Relaxed structures: Fm-3m Ar(111) on P63mc ZnS(10-10) [4H polytype]

4 cells of Ar(111) on 1 of ZnS(10-10), with [10-1] along [1-210]; the film is strained by +3.7% and −2.0% in the plane and −0.5% along its normal. The learned potential PET-MAD placed the film on the substrate, for up to three pairs of terminations. DFT then relaxed up to 6 Å on each side of the interface, with the rest of the substrate held and the rest of the film rigid, and the same atoms of each slab alone.

The interface (Ar28S24Zn24), relaxed in r2SCAN+rVV10:
76
Lattice="3.7959 0 0 0 12.425 0 0 0 53.76" pbc="T T F"
S 3.791 0.62 6.811
Zn 3.795 2.664 7.491
S 1.896 9.954 7.942
Zn 1.893 12.233 7.872
S 1.896 3.836 8.037
Zn 1.893 6.008 8.616
Zn 3.795 9.543 9.086
S 3.792 7.029 9.194
S 1.897 0.694 10.188
Zn 1.897 2.979 10.321
S 3.795 3.869 11.332
Zn 3.795 12.41 11.34
Zn 0 6.196 11.403
S 3.795 10.081 11.365
S 1.898 6.989 12.445
Zn 1.898 9.319 12.445
S 0 0.776 13.541
Zn 0 3.107 13.541
S 1.898 3.886 14.637
Zn 1.898 6.209 14.637
S 1.898 10.098 14.637
Zn 1.898 12.422 14.637
S 0 6.989 15.732
Zn 0 9.319 15.732
S 1.898 0.776 16.828
Zn 1.898 3.107 16.828
S 0 3.886 17.924
Zn 0 6.209 17.924
S 0 10.098 17.924
Zn 0 12.422 17.924
S 1.898 6.989 19.02
Zn 1.898 9.319 19.02
S 0 0.776 20.116
Zn 0 3.107 20.116
Zn 1.898 0.005 21.181
S 1.898 3.869 21.2
Zn 1.898 6.195 21.234
S 1.898 10.093 21.23
Zn 0 9.202 22.241
S 0 6.923 22.373
S 1.897 0.825 23.394
Zn 1.897 3.334 23.49
Zn 3.795 12.249 24.022
S 3.795 10.055 24.534
S 3.795 3.762 24.635
Zn 3.795 6.04 24.692
Zn 1.897 8.901 25.099
S 1.897 6.843 25.758
Ar 3.744 0.888 27.038
Ar 1.86 10.37 28.153
Ar 1.855 3.989 28.329
Ar 3.774 7.349 28.92
Ar 1.839 0.84 30.482
Ar 3.752 3.824 31.617
Ar 3.743 10.181 31.55
Ar 1.867 6.973 31.847
Ar 3.765 1.734 34.673
Ar 1.867 4.84 34.673
Ar 3.765 7.946 34.673
Ar 1.867 11.052 34.673
Ar 1.867 2.769 37.647
Ar 3.765 5.875 37.647
Ar 1.867 8.982 37.647
Ar 3.765 12.088 37.647
Ar 1.867 0.698 40.62
Ar 3.765 3.804 40.62
Ar 1.867 6.911 40.62
Ar 3.765 10.017 40.62
Ar 3.768 1.655 43.749
Ar 1.87 4.761 43.749
Ar 3.768 7.868 43.749
Ar 1.87 10.974 43.749
Ar 1.874 2.692 46.825
Ar 3.772 5.798 46.825
Ar 1.874 8.904 46.825
Ar 3.772 12.01 46.825

The strained slab of Fm-3m Ar(111) alone (Ar28), relaxed in r2SCAN+rVV10:
28
Lattice="3.7959 0 0 0 12.425 0 0 0 32" pbc="T T F"
Ar 1.737 2.88 6.829
Ar 3.638 5.986 6.834
Ar 1.733 9.095 6.832
Ar 3.635 12.202 6.832
Ar 1.736 0.867 9.905
Ar 3.643 3.98 9.901
Ar 1.745 7.089 9.905
Ar 3.642 10.187 9.905
Ar 3.79 1.766 13.019
Ar 1.892 4.872 13.019
Ar 3.79 7.978 13.019
Ar 1.892 11.085 13.019
Ar 1.892 2.801 15.992
Ar 3.79 5.907 15.992
Ar 1.892 9.014 15.992
Ar 3.79 12.12 15.992
Ar 1.892 0.73 18.965
Ar 3.79 3.837 18.965
Ar 1.892 6.943 18.965
Ar 3.79 10.049 18.965
Ar 3.794 1.688 22.095
Ar 1.896 4.794 22.095
Ar 3.794 7.9 22.095
Ar 1.896 11.006 22.095
Ar 1.9 2.724 25.171
Ar 0.002 5.83 25.171
Ar 1.9 8.936 25.171
Ar 0.002 12.042 25.171
